Relaxed point defects in Al2NO2Li (Cmc21)

Each is one defect in a periodic cell, named by the atoms that it adds and removes. Nearby atoms may have rearranged, and its site needn't be the most stable one. Unless it was free, the lattice is the bulk crystal's, which may come from another functional.

Li in place of one N atom (Al24Li13N11O24, charge -2), loosely relaxed in r2SCAN+rVV10:
72
Lattice="1.5224 -8.0641 4.9137 1.5224 -8.0641 -4.9137 9.1347 0 4.9137" pbc="T T T"
O 1.534 -6.158 -3.378
O 3.016 -9.043 -2.965
Li 2.987 -7.104 -2.457
N 3.027 -12.55 -0.768
O 4.588 -9.987 -0.775
N 4.527 -4.535 -0.67
O 6.11 -7.066 -0.473
O 3.186 -7.331 -0.372
Al 3.055 -14.344 -0.236
Al 4.581 -11.664 -0.219
Al 2.618 -3.876 -0.19
Li 3.118 -9.109 0.039
Li 6.036 -8.966 -0.032
Li 9.026 -8.874 0.012
Al 4.566 -6.278 -0.01
Al 7.597 -6.235 0.02
Al 1.788 -6.418 0.301
N 4.632 -11.576 1.63
O 6.101 -14.211 1.768
N 7.585 -11.605 1.796
O 4.615 -6.163 1.773
O 7.627 -6.123 1.802
N 3.047 -3.572 1.792
N 6.085 -3.551 1.81
O 4.556 -0.986 1.938
N 10.543 -11.512 1.96
O 3.056 -9.11 2.008
O 6.075 -9.049 1.99
O 9.096 -9.001 2.018
O 1.552 -6.391 2.116
Al 3.147 -12.544 2.237
Al 1.48 -4.526 2.186
Al 4.549 -4.484 2.338
Al 6.042 -12.539 2.385
Al 9.081 -12.509 2.433
Li 6.122 -7.16 2.449
Li 9.211 -7.106 2.363
Al 7.643 -4.433 2.371
Al 3.02 -1.823 2.363
Al 6.056 -1.802 2.448
Li 7.591 -15.232 2.454
Al 4.571 -9.924 2.477
Al 7.59 -9.853 2.461
Al 10.633 -9.772 2.533
Li 3.188 -7.264 2.506
Li 9.636 -5.162 4.061
O 4.583 -10.07 4.226
O 7.606 -9.978 4.231
N 4.618 -4.539 4.217
O 6.057 -1.917 4.228
O 8.978 -1.688 4.242
N 9.081 -12.555 4.293
O 10.648 -9.912 4.292
N 7.714 -4.465 4.28
O 10.586 -15.117 4.4
O 3.126 -7.09 4.398
O 6.145 -7.05 4.452
O 9.219 -7.001 4.536
Al 7.529 -11.645 4.85
Al 10.653 -11.634 4.774
Al 6.113 -3.59 4.832
Li 3.071 -8.984 4.85
Li 6.054 -9.015 4.865
Li 9.113 -8.941 4.911
Al 4.599 -6.267 4.912
Al 7.647 -6.243 4.972
Al 9.22 -3.283 5.003
N 10.657 -11.59 6.643
O 7.594 -6.115 6.733
O 9.092 -9.084 6.862
Al 10.639 -9.861 7.378
Li 9.052 -7.23 7.391

Li in place of one N atom (Al24Li13N11O24, charge -4), loosely relaxed in r2SCAN+rVV10:
72
Lattice="1.5224 -8.0641 4.9137 1.5224 -8.0641 -4.9137 9.1347 0 4.9137" pbc="T T T"
O 1.535 -6.163 -3.549
O 3.038 -9.007 -2.924
Li 2.929 -7.04 -2.442
N 3.021 -12.465 -0.762
O 4.597 -9.962 -0.74
O 7.515 -9.905 -0.665
O 6.09 -7.061 -0.636
N 4.581 -4.506 -0.615
Al 3.082 -14.335 -0.444
O 3.28 -7.362 -0.272
Al 4.561 -11.638 -0.177
Al 7.586 -6.208 -0.216
Al 2.671 -3.944 -0.15
Li 9.048 -8.862 -0.054
Li 6.019 -8.892 -0.023
Al 4.628 -6.26 -0.005
Li 3.099 -9.122 0.055
Al 1.97 -6.466 0.582
O 7.475 -6.102 1.5
N 4.589 -11.572 1.665
O 6.072 -14.161 1.817
N 7.52 -11.525 1.839
O 4.647 -6.155 1.791
N 3.097 -3.523 1.819
N 10.582 -11.465 1.923
N 6.154 -3.583 1.855
O 4.577 -0.994 1.935
O 3.046 -9.105 2.027
O 6.041 -9.015 2.033
O 9.093 -8.972 1.987
Li 9.079 -6.997 2.113
Al 3.09 -12.627 2.23
Al 1.52 -4.438 2.226
Li 7.617 -15.202 2.321
Al 9.074 -12.447 2.318
Al 6.012 -12.502 2.446
O 1.717 -6.325 2.412
Al 4.595 -4.469 2.362
Al 3.043 -1.786 2.401
Al 4.556 -9.929 2.498
Al 7.585 -9.783 2.512
Al 10.628 -9.737 2.517
Li 6.208 -7.113 2.506
Al 7.763 -4.631 2.505
Al 6.069 -1.831 2.469
Li 3.354 -7.307 2.611
Li 9.872 -5.41 4.139
N 9.102 -12.496 4.18
O 4.561 -10.107 4.24
N 4.585 -4.505 4.249
O 10.585 -15.119 4.265
O 7.619 -9.951 4.281
O 10.64 -9.896 4.277
O 9.052 -1.708 4.26
O 3.19 -7.119 4.44
N 7.619 -4.299 4.407
O 6.101 -7.051 4.525
Al 10.636 -11.615 4.784
Al 7.774 -6.253 4.787
Al 7.597 -11.637 4.89
Li 3.088 -8.984 4.902
Li 6.046 -8.993 4.879
Al 6.046 -3.502 4.884
Li 9.153 -8.913 4.979
Al 4.607 -6.231 4.968
Al 9.192 -3.361 4.958
O 9.466 -7.058 5.126
N 10.655 -11.593 6.646
O 7.569 -6.049 6.646
O 9.104 -9.124 6.923
Li 9.087 -7.183 7.15
Al 10.639 -9.893 7.399

Li in place of one N atom (Al24Li13N11O24, charge +3, atomic moments summing to 0.4 μB), loosely relaxed in r2SCAN+rVV10:
72
Lattice="1.5224 -8.0641 4.9137 1.5224 -8.0641 -4.9137 9.1347 0 4.9137" pbc="T T T"
O 1.523 -6.11 -3.102
O 3.062 -9.05 -2.931
Li 3.119 -7.181 -2.708
Li 1.516 -6.127 -1.204
O 4.658 -9.93 -0.74
N 4.467 -4.503 -0.651
N 3.048 -12.511 -0.467
O 6.015 -7.008 -0.476
O 2.882 -7.086 -0.274
Li 3.173 -9.017 -0.197
Al 4.693 -11.564 -0.13
Li 6.147 -8.892 -0.062
Al 3.044 -14.38 -0.047
Li 9.116 -8.933 0.024
Al 4.471 -6.266 0.044
Al 7.527 -6.219 0.036
Al 3.077 -3.467 -0.035
Al 1.492 -7.406 0.848
Al 3.047 -12.423 1.681
O 6.098 -14.15 1.793
N 7.606 -11.584 1.776
N 4.597 -11.504 1.758
O 4.575 -6.113 1.807
O 7.594 -6.091 1.801
N 3.024 -3.559 1.825
N 6.114 -3.492 1.789
N 10.688 -11.622 1.872
O 6.069 -8.993 1.942
O 2.947 -8.9 1.888
O 4.598 -0.96 1.911
O 9.124 -9.065 1.995
Li 9.055 -7.191 2.2
O 1.516 -6.27 2.188
Li 7.587 -15.187 2.448
Al 6.079 -12.49 2.384
Al 9.097 -12.523 2.388
Al 4.539 -9.753 2.404
Al 7.565 -9.839 2.421
Al 4.61 -4.446 2.376
Al 7.618 -4.44 2.401
Al 3.089 -1.756 2.411
Al 6.134 -1.718 2.384
Al 10.667 -9.817 2.455
Li 6.111 -7.115 2.454
Al 1.532 -4.503 2.477
Li 3.24 -7.092 2.677
O 7.516 -9.99 4.194
O 4.491 -9.922 4.182
O 10.646 -9.875 4.239
N 4.629 -4.48 4.24
O 6.18 -1.871 4.157
N 9.087 -12.54 4.254
N 7.708 -4.494 4.278
O 9.158 -1.863 4.258
O 6.16 -7.012 4.442
O 10.598 -15.113 4.567
O 9.268 -7.077 4.618
O 3.102 -7.041 4.55
Li 8.98 -9.008 4.68
Al 7.555 -11.638 4.833
Al 10.548 -11.548 4.795
Li 6.073 -8.888 4.846
Al 6.141 -3.534 4.815
Li 3.056 -8.92 4.935
Al 4.65 -6.217 4.942
Al 9.1 -3.485 4.93
Al 7.692 -6.257 4.964
N 10.614 -11.528 6.691
O 7.611 -6.124 6.729
O 9.268 -8.875 6.783
Al 10.666 -9.831 7.409
Li 8.933 -7.101 7.614

Li in place of one N atom (Al24Li13N11O24, charge -1, atomic moments summing to 0.4 μB), loosely relaxed in r2SCAN+rVV10:
72
Lattice="1.5224 -8.0641 4.9137 1.5224 -8.0641 -4.9137 9.1347 0 4.9137" pbc="T T T"
O 1.464 -6.112 -3.276
O 3.049 -9.012 -2.933
Li 2.961 -7.103 -2.439
N 3.054 -12.495 -0.721
O 4.571 -9.904 -0.662
N 4.483 -4.477 -0.629
O 2.978 -7.032 -0.37
O 6.04 -7.014 -0.442
Al 3.074 -14.263 -0.195
Al 4.577 -11.599 -0.114
Li 9.151 -9.108 -0.128
Li 3.022 -8.931 0.005
Li 6.082 -8.933 0.007
Al 4.502 -6.222 0.044
Al 7.554 -6.196 -0.027
Al 2.886 -3.562 -0.029
Al 1.504 -6.212 0.331
Li 9.17 -7.365 1.411
N 4.595 -11.572 1.75
O 6.061 -14.193 1.824
N 7.6 -11.606 1.825
N 10.635 -11.587 1.83
O 4.596 -6.121 1.817
O 7.699 -6.133 1.783
N 6.097 -3.545 1.818
O 9.127 -9.077 1.92
N 3.11 -3.481 1.886
O 3.067 -9.065 2.01
O 6.108 -9.029 1.992
O 4.589 -0.945 2.007
O 1.538 -6.322 2.171
Al 1.54 -4.483 2.259
Al 6.056 -12.514 2.405
Al 9.137 -12.489 2.404
Al 3.036 -12.444 2.372
Al 10.669 -9.845 2.424
Al 4.58 -4.453 2.426
Al 7.646 -4.419 2.383
Li 7.564 -15.201 2.49
Al 4.589 -9.856 2.494
Al 7.614 -9.848 2.465
Li 3.141 -7.221 2.518
Li 6.125 -7.139 2.481
Al 6.078 -1.796 2.478
Al 3.053 -1.737 2.477
Li 9.274 -6.289 3.079
O 7.626 -9.96 4.24
O 10.65 -9.92 4.198
O 6.069 -1.937 4.248
N 9.095 -12.526 4.272
O 4.659 -9.918 4.265
N 4.601 -4.503 4.295
N 7.69 -4.544 4.269
O 9.139 -1.969 4.253
O 10.603 -15.132 4.487
O 3.089 -7.064 4.458
O 6.107 -7.037 4.497
O 9.125 -7.122 4.691
Al 10.662 -11.596 4.776
Al 9.441 -3.744 4.799
Al 7.553 -11.62 4.857
Li 3.062 -8.986 4.891
Li 9.153 -8.987 4.946
Li 6.123 -8.931 4.924
Al 6.148 -3.601 4.865
Al 4.576 -6.252 4.963
Al 7.611 -6.257 5.042
N 10.626 -11.547 6.62
O 7.566 -6.122 6.802
O 9.13 -9.076 6.963
Al 10.679 -9.867 7.405
Li 9.062 -7.221 7.416

Li in place of one Al atom (Al23Li13N12O24, charge -1, atomic moments summing to 0.7 μB), loosely relaxed in r2SCAN+rVV10:
72
Lattice="1.5224 -8.0641 4.9137 1.5224 -8.0641 -4.9137 9.1347 0 4.9137" pbc="T T T"
O 1.523 -6.161 -3.19
O 3.043 -9.079 -2.959
Li 3.035 -7.165 -2.427
O 4.578 -9.978 -0.671
O 7.601 -9.976 -0.671
N 1.522 -4.309 -0.719
N 3.045 -12.538 -0.62
O 3.19 -7.139 -0.553
N 4.589 -4.509 -0.638
O 6.133 -7.051 -0.48
Al 3.045 -14.331 -0.063
Al 4.569 -11.636 -0.062
Li 3.05 -8.917 -0.03
Li 6.082 -8.932 -0.022
Li 9.125 -8.943 -0.027
Al 4.575 -6.294 -0.003
Al 7.634 -6.257 0.001
Al 3.106 -3.576 -0.026
Li 1.524 -6.554 0.057
O 6.081 -14.199 1.771
N 4.574 -11.615 1.819
N 7.609 -11.61 1.822
N 10.656 -11.612 1.827
O 4.606 -6.138 1.78
O 7.622 -6.131 1.77
N 3.047 -3.547 1.828
N 6.088 -3.547 1.823
O 1.524 -6.144 1.903
O 3.049 -9.081 1.992
O 6.096 -9.063 1.986
O 9.136 -9.076 1.955
O 4.562 -0.996 1.979
Al 3.045 -12.578 2.319
Li 7.595 -15.223 2.446
Al 6.093 -12.549 2.402
Al 9.135 -12.547 2.395
Li 6.108 -7.158 2.445
Li 3.033 -7.145 2.359
Al 1.523 -4.504 2.402
Al 4.565 -4.486 2.398
Al 7.61 -4.48 2.399
Al 4.574 -9.857 2.464
Al 7.621 -9.851 2.47
Al 10.657 -9.849 2.465
Li 9.145 -7.162 2.486
Al 3.039 -1.786 2.471
Al 6.083 -1.789 2.466
O 4.578 -9.985 4.241
O 7.609 -9.99 4.242
O 10.655 -9.97 4.238
O 9.129 -1.92 4.238
N 9.142 -12.561 4.27
N 4.562 -4.499 4.273
N 7.59 -4.503 4.272
O 10.653 -15.131 4.417
O 3.05 -7.069 4.418
O 6.05 -7.053 4.432
O 8.988 -7.135 4.361
Al 10.656 -11.629 4.849
Al 7.623 -11.647 4.861
Li 3.047 -8.953 4.888
Li 6.107 -8.934 4.89
Li 9.131 -8.915 4.883
Al 4.548 -6.261 4.915
Al 7.604 -6.288 4.91
Al 6.078 -3.578 4.861
Al 9.074 -3.574 4.887
N 10.654 -11.613 6.73
O 7.572 -6.136 6.693
O 9.127 -9.074 6.901
Li 9.147 -7.141 7.272
Al 10.653 -9.851 7.373

Al in place of one O atom (Al25Li12N12O23, charge +1), loosely relaxed in r2SCAN+rVV10:
72
Lattice="1.5224 -8.0641 4.9137 1.5224 -8.0641 -4.9137 9.1347 0 4.9137" pbc="T T T"
O 1.522 -6.108 -3.164
O 3.092 -9.029 -2.787
Li 3.06 -7.089 -2.543
O 4.681 -10.002 -0.694
N 3.028 -12.501 -0.594
Li 3.228 -8.929 -0.632
N 4.558 -4.513 -0.626
N 1.539 -4.42 -0.65
O 3.015 -7.073 -0.465
O 6.023 -7.029 -0.427
Al 2.906 -14.364 -0.066
Al 3.07 -3.548 -0.051
Al 4.61 -11.655 -0.033
Li 6.145 -8.932 -0.007
Al 4.521 -6.255 0.032
Al 1.593 -6.111 -0.03
Li 9.118 -8.89 0.083
Al 7.501 -6.189 0.09
Li 1.634 -8.336 0.766
O 6.122 -14.204 1.75
N 7.63 -11.604 1.842
N 4.58 -11.55 1.839
O 1.688 -6.135 1.782
O 4.406 -6.149 1.835
N 3.071 -3.539 1.823
N 6.103 -3.524 1.847
N 10.688 -11.581 1.889
O 7.55 -6.085 1.86
O 6.089 -9.023 1.981
O 4.632 -0.963 1.989
O 9.125 -9.037 2.071
O 2.996 -8.857 2.161
Al 3.061 -12.5 2.372
Al 6.101 -12.539 2.387
Li 9.119 -7.12 2.433
Al 4.59 -4.439 2.439
Al 3.14 -1.796 2.446
Li 7.662 -15.19 2.454
Al 9.154 -12.496 2.47
Al 4.584 -9.79 2.516
Al 7.586 -9.85 2.471
Al 10.656 -9.819 2.504
Al 1.551 -4.431 2.455
Al 7.63 -4.432 2.461
Al 6.14 -1.757 2.485
Li 6.106 -7.169 2.565
Al 3.095 -7.094 2.986
O 7.534 -9.984 4.241
N 9.129 -12.496 4.339
O 4.566 -9.958 4.281
O 10.665 -9.85 4.322
N 4.617 -4.519 4.299
N 7.681 -4.468 4.332
O 6.16 -1.902 4.253
O 9.158 -1.859 4.402
O 10.447 -15.112 4.534
O 6.385 -7.068 4.516
O 9.285 -7.052 4.535
Li 8.928 -8.948 4.77
Al 7.586 -11.624 4.885
Al 10.654 -11.562 4.916
Li 6.085 -8.9 4.91
Al 4.77 -6.375 4.863
Al 6.128 -3.57 4.883
Al 9.164 -3.536 4.935
Li 3.113 -8.88 5.009
Al 7.781 -6.204 5.022
N 10.672 -11.536 6.795
O 7.726 -6.092 6.79
O 9.218 -9.022 6.889
Li 9.155 -7.131 7.52
Al 10.652 -9.848 7.576

Al in place of one O atom (Al25Li12N12O23, charge +3), loosely relaxed in r2SCAN+rVV10:
72
Lattice="1.5224 -8.0641 4.9137 1.5224 -8.0641 -4.9137 9.1347 0 4.9137" pbc="T T T"
Al 2.715 -6.975 -3.231
O 3.018 -8.808 -2.892
Li 4.398 -7.956 -1.276
Al 2.953 -14.319 -0.892
O 4.492 -9.887 -0.756
N 3.021 -12.502 -0.721
O 7.578 -9.948 -0.692
N 4.548 -4.47 -0.658
N 1.498 -4.525 -0.58
O 5.982 -7.046 -0.507
O 3.093 -7.066 -0.19
Al 4.515 -11.58 -0.074
Al 3.028 -3.557 -0.103
Li 6.134 -8.977 0.038
Li 9.102 -8.935 -0.044
Al 7.573 -6.264 -0.044
Li 2.908 -9.046 0.099
Al 1.508 -6.266 0.08
Al 4.599 -6.113 0.142
O 7.606 -6.162 1.735
O 5.926 -14.273 1.762
N 4.526 -11.623 1.807
N 7.574 -11.608 1.797
N 10.615 -11.522 1.777
N 3.031 -3.519 1.762
N 6.065 -3.524 1.795
O 4.593 -6.082 1.898
O 3.004 -9.092 2.022
O 6.042 -9.056 1.965
O 9.089 -9.008 1.966
Li 3.139 -7.25 1.999
O 1.509 -6.142 2.036
O 4.523 -0.932 1.984
Li 7.681 -15.174 2.322
Al 1.48 -4.316 2.324
Al 3.034 -12.597 2.422
Al 6.062 -12.514 2.389
Al 9.107 -12.49 2.385
Al 7.571 -9.839 2.443
Li 6.104 -7.176 2.443
Al 7.576 -4.488 2.359
Al 4.559 -4.395 2.423
Al 3.036 -1.806 2.351
Al 6.06 -1.775 2.449
Al 4.545 -9.864 2.469
Al 10.586 -9.793 2.479
Li 9.012 -7.187 2.502
O 10.621 -9.976 4.236
O 4.541 -9.95 4.246
O 7.583 -9.944 4.212
N 7.574 -4.49 4.234
O 9.088 -1.902 4.212
O 10.575 -15.138 4.28
N 9.1 -12.562 4.252
N 4.519 -4.444 4.284
O 6.073 -7.036 4.438
O 9.135 -7.051 4.518
Li 2.995 -8.997 4.666
O 2.934 -7.023 4.679
Al 10.619 -11.657 4.846
Al 7.6 -11.595 4.834
Al 4.589 -6.196 4.817
Al 9.082 -3.558 4.82
Al 6.077 -3.54 4.84
Li 9.089 -8.969 4.886
Li 6.087 -8.931 4.862
Al 7.596 -6.221 4.896
N 10.659 -11.676 6.72
O 7.579 -6.08 6.662
O 9.11 -9.094 6.844
Li 8.949 -7.257 7.18
Al 10.605 -9.905 7.355

Al in place of one O atom (Al25Li12N12O23, charge +5), loosely relaxed in r2SCAN+rVV10:
72
Lattice="1.5224 -8.0641 4.9137 1.5224 -8.0641 -4.9137 9.1347 0 4.9137" pbc="T T T"
Al 3.132 -7.304 -3.324
O 3.016 -8.937 -2.868
Li 4.533 -8.097 -1.03
Al 2.945 -14.342 -0.929
N 3.014 -12.539 -0.696
O 4.491 -9.916 -0.711
N 4.55 -4.45 -0.665
N 1.497 -4.517 -0.601
O 5.991 -7.049 -0.481
O 3.083 -7.051 -0.312
Al 4.506 -11.603 -0.076
Al 3.053 -3.54 -0.081
Li 9.094 -8.938 -0.039
Al 7.582 -6.261 -0.031
Li 2.861 -9.07 0.102
Li 6.231 -8.978 0.075
Al 1.502 -6.263 0.09
Al 4.599 -6.091 0.11
O 5.95 -14.244 1.746
O 7.622 -6.14 1.743
N 4.532 -11.6 1.802
N 7.57 -11.597 1.788
N 10.609 -11.558 1.786
N 3.018 -3.541 1.769
N 6.053 -3.507 1.79
O 4.567 -6.09 1.876
O 6.073 -9.027 1.954
O 9.104 -9.002 1.959
Li 3.139 -7.248 1.957
O 1.517 -6.16 2.03
O 4.48 -0.918 2.004
O 2.992 -9.075 2.058
Al 1.475 -4.328 2.34
Li 7.7 -15.179 2.387
Al 6.073 -12.477 2.399
Al 9.086 -12.509 2.384
Al 7.581 -9.84 2.445
Li 6.1 -7.157 2.406
Al 7.552 -4.472 2.368
Al 4.561 -4.397 2.397
Al 3.063 -1.863 2.409
Al 6.039 -1.756 2.441
Al 2.981 -12.162 2.533
Al 4.584 -9.806 2.451
Al 10.545 -9.85 2.492
Li 8.811 -7.28 2.59
N 9.09 -12.573 4.249
O 4.547 -9.951 4.222
O 10.606 -9.988 4.238
O 7.586 -9.934 4.208
N 7.561 -4.496 4.237
O 6.07 -1.876 4.208
O 9.061 -1.918 4.191
O 10.59 -15.148 4.309
N 4.515 -4.418 4.259
O 6.072 -7.044 4.406
Li 2.977 -9.043 4.459
O 9.145 -7.035 4.484
Al 4.638 -6.141 4.742
Al 10.6 -11.667 4.829
Al 7.61 -11.582 4.834
O 2.918 -7.037 4.758
Al 9.036 -3.556 4.844
Al 6.078 -3.523 4.83
Li 9.076 -8.958 4.88
Li 6.093 -8.929 4.864
Al 7.592 -6.227 4.895
N 10.597 -11.602 6.697
O 7.561 -6.092 6.656
O 9.061 -9.036 6.821
Li 8.905 -7.242 7.204
Al 10.531 -9.833 7.339

Al in place of one O atom (Al25Li12N12O23, charge -3), loosely relaxed in r2SCAN+rVV10:
72
Lattice="1.5224 -8.0641 4.9137 1.5224 -8.0641 -4.9137 9.1347 0 4.9137" pbc="T T T"
O 1.425 -6.061 -2.994
O 3.069 -9.169 -2.814
Li 3.043 -7.184 -2.783
O 4.67 -10 -0.697
N 1.54 -4.464 -0.694
N 4.591 -4.455 -0.689
O 7.665 -9.934 -0.62
O 3.058 -7.065 -0.565
O 6.119 -7.09 -0.604
N 2.971 -12.441 -0.492
Li 3.058 -9.052 -0.308
Al 1.486 -6.246 -0.274
Al 4.618 -6.236 -0.254
Al 4.584 -11.629 0.001
Li 6.118 -8.945 0.018
Li 9.215 -8.877 0.004
Al 3.062 -3.66 -0.024
Al 2.945 -14.282 0.096
Al 7.489 -6.204 0.101
Li 1.539 -1.167 0.17
Li 3.048 -7.258 1.43
O 3.048 -9.301 1.537
O 1.377 -6.146 1.459
O 4.72 -6.135 1.479
N 3.052 -3.658 1.847
O 6.186 -14.158 1.908
N 10.723 -11.703 1.9
N 7.682 -11.577 1.871
N 4.596 -11.544 1.857
O 7.515 -6.109 1.87
N 6.029 -3.579 1.908
O 9.146 -9.084 1.987
O 6.117 -9.042 2.031
O 4.578 -1.046 1.982
Li 7.701 -15.266 2.376
Al 6.113 -12.453 2.378
Al 3.026 -12.408 2.372
Li 9.043 -7.169 2.364
Al 9.172 -12.546 2.485
Al 10.643 -9.935 2.471
Al 7.625 -9.836 2.53
Al 4.499 -9.709 2.533
Al 1.628 -4.727 2.528
Al 4.491 -4.695 2.508
Al 7.592 -4.441 2.475
Al 3.096 -1.906 2.465
Al 6.095 -1.815 2.518
Li 5.942 -7.171 2.578
Al 2.998 -7.331 3.713
O 10.54 -9.94 4.226
O 4.609 -10.08 4.305
O 7.598 -9.95 4.307
O 9.108 -7.094 4.299
N 7.644 -4.514 4.349
N 9.087 -12.519 4.36
N 4.648 -4.438 4.401
O 9.105 -2.02 4.356
O 10.488 -15.051 4.603
O 6.244 -7.046 4.596
Al 7.566 -11.614 4.945
Li 6.03 -8.917 4.919
Al 9.175 -3.655 4.943
Al 6.157 -3.531 4.915
Al 10.598 -11.545 4.958
Li 9.113 -8.916 4.958
Al 4.646 -6.275 4.994
Al 7.715 -6.249 5.006
N 10.588 -11.521 6.819
O 7.697 -6.142 6.781
O 9.108 -9.043 6.947
Al 10.735 -9.663 7.499
Li 9.286 -7.175 7.496

Al in place of one O atom (Al25Li12N12O23, charge +2, atomic moments summing to 0.4 μB), loosely relaxed in r2SCAN+rVV10:
72
Lattice="1.5224 -8.0641 4.9137 1.5224 -8.0641 -4.9137 9.1347 0 4.9137" pbc="T T T"
O 1.54 -6.109 -3.136
O 3.09 -9.032 -2.791
Li 3.055 -7.1 -2.5
O 4.681 -9.991 -0.691
N 3.046 -12.509 -0.592
Li 3.227 -8.928 -0.632
N 4.562 -4.516 -0.616
N 1.538 -4.424 -0.623
O 3.013 -7.074 -0.427
O 6.052 -7.028 -0.425
Al 3.076 -3.536 -0.051
Al 2.942 -14.31 -0.01
Al 4.61 -11.632 -0.026
Li 6.149 -8.931 -0.006
Al 4.542 -6.26 0.03
Al 1.58 -6.12 -0.007
Li 9.111 -8.896 0.082
Al 7.55 -6.203 0.07
Li 1.613 -8.372 0.741
O 6.092 -14.201 1.757
N 7.623 -11.603 1.837
N 4.577 -11.549 1.847
O 1.699 -6.16 1.839
O 7.593 -6.097 1.843
N 3.074 -3.54 1.822
N 6.113 -3.529 1.844
N 10.684 -11.59 1.888
O 4.43 -6.168 1.856
O 6.085 -9.015 1.986
O 4.633 -0.963 1.981
O 9.125 -9.036 2.071
O 2.993 -8.833 2.17
Al 3.067 -12.498 2.401
Al 6.099 -12.53 2.402
Al 4.599 -4.425 2.434
Al 3.143 -1.793 2.449
Li 7.646 -15.198 2.459
Al 9.144 -12.503 2.461
Al 4.588 -9.797 2.509
Al 7.585 -9.85 2.47
Al 10.651 -9.826 2.504
Li 6.154 -7.163 2.524
Li 9.137 -7.129 2.453
Al 1.551 -4.409 2.46
Al 7.638 -4.441 2.45
Al 6.143 -1.759 2.477
Al 3.081 -7.061 2.842
O 7.532 -9.99 4.24
O 6.159 -1.895 4.248
N 9.145 -12.507 4.332
O 4.558 -9.932 4.279
O 10.672 -9.861 4.319
N 4.608 -4.501 4.295
N 7.67 -4.475 4.323
O 9.149 -1.856 4.396
O 10.537 -15.103 4.504
O 6.285 -7.053 4.489
O 9.261 -7.054 4.561
Li 8.926 -8.959 4.757
Al 7.6 -11.632 4.881
Al 10.659 -11.568 4.917
Li 6.098 -8.91 4.915
Al 4.729 -6.287 4.893
Al 6.131 -3.558 4.879
Al 9.151 -3.541 4.935
Li 3.083 -8.946 5.03
Al 7.728 -6.216 5.003
N 10.685 -11.544 6.798
O 7.689 -6.1 6.772
O 9.224 -9.021 6.887
Li 9.104 -7.139 7.483
Al 10.647 -9.86 7.568

Al in place of one O atom (Al25Li12N12O23, charge +4, atomic moments summing to 0.4 μB), loosely relaxed in r2SCAN+rVV10:
72
Lattice="1.5224 -8.0641 4.9137 1.5224 -8.0641 -4.9137 9.1347 0 4.9137" pbc="T T T"
Al 2.849 -7.102 -3.268
O 3.023 -8.847 -2.89
Li 4.439 -8.005 -1.208
Al 2.95 -14.332 -0.923
N 3.018 -12.522 -0.706
O 4.494 -9.897 -0.746
O 7.583 -9.948 -0.695
N 4.55 -4.466 -0.66
N 1.499 -4.526 -0.593
O 5.986 -7.049 -0.501
O 3.087 -7.059 -0.239
Al 4.513 -11.587 -0.08
Al 3.044 -3.553 -0.092
Li 6.158 -8.978 0.043
Li 9.095 -8.938 -0.043
Al 7.577 -6.264 -0.04
Li 2.899 -9.056 0.102
Al 1.505 -6.268 0.093
Al 4.601 -6.109 0.131
O 7.616 -6.153 1.738
O 5.918 -14.269 1.761
N 4.534 -11.613 1.803
N 7.572 -11.607 1.792
N 10.617 -11.536 1.781
N 3.027 -3.528 1.765
N 6.059 -3.518 1.791
O 4.584 -6.089 1.89
O 3.003 -9.085 2.03
O 6.056 -9.046 1.959
O 9.098 -9.007 1.962
Li 3.142 -7.252 1.975
O 1.512 -6.148 2.036
O 4.516 -0.928 1.988
Li 7.687 -15.18 2.343
Al 1.482 -4.316 2.336
Al 6.07 -12.506 2.394
Al 9.099 -12.497 2.385
Al 7.577 -9.842 2.443
Li 6.106 -7.171 2.431
Al 7.562 -4.482 2.362
Al 4.562 -4.4 2.414
Al 3.055 -1.825 2.366
Al 6.056 -1.769 2.448
Al 3.008 -12.367 2.478
Al 4.562 -9.835 2.467
Al 10.573 -9.814 2.483
Li 8.918 -7.235 2.546
O 4.546 -9.954 4.239
O 10.622 -9.98 4.235
O 7.587 -9.942 4.209
N 7.571 -4.492 4.235
O 9.082 -1.907 4.208
O 10.584 -15.142 4.295
N 9.099 -12.567 4.25
N 4.515 -4.438 4.275
O 6.07 -7.039 4.427
O 9.139 -7.042 4.504
Li 2.994 -9.028 4.629
O 2.921 -7.028 4.711
Al 10.612 -11.659 4.836
Al 7.605 -11.592 4.831
Al 4.603 -6.18 4.792
Al 9.061 -3.557 4.83
Al 6.076 -3.538 4.835
Li 9.087 -8.965 4.884
Li 6.095 -8.931 4.864
Al 7.592 -6.223 4.896
N 10.627 -11.639 6.71
O 7.571 -6.084 6.66
O 9.094 -9.069 6.837
Li 8.924 -7.253 7.192
Al 10.58 -9.866 7.354
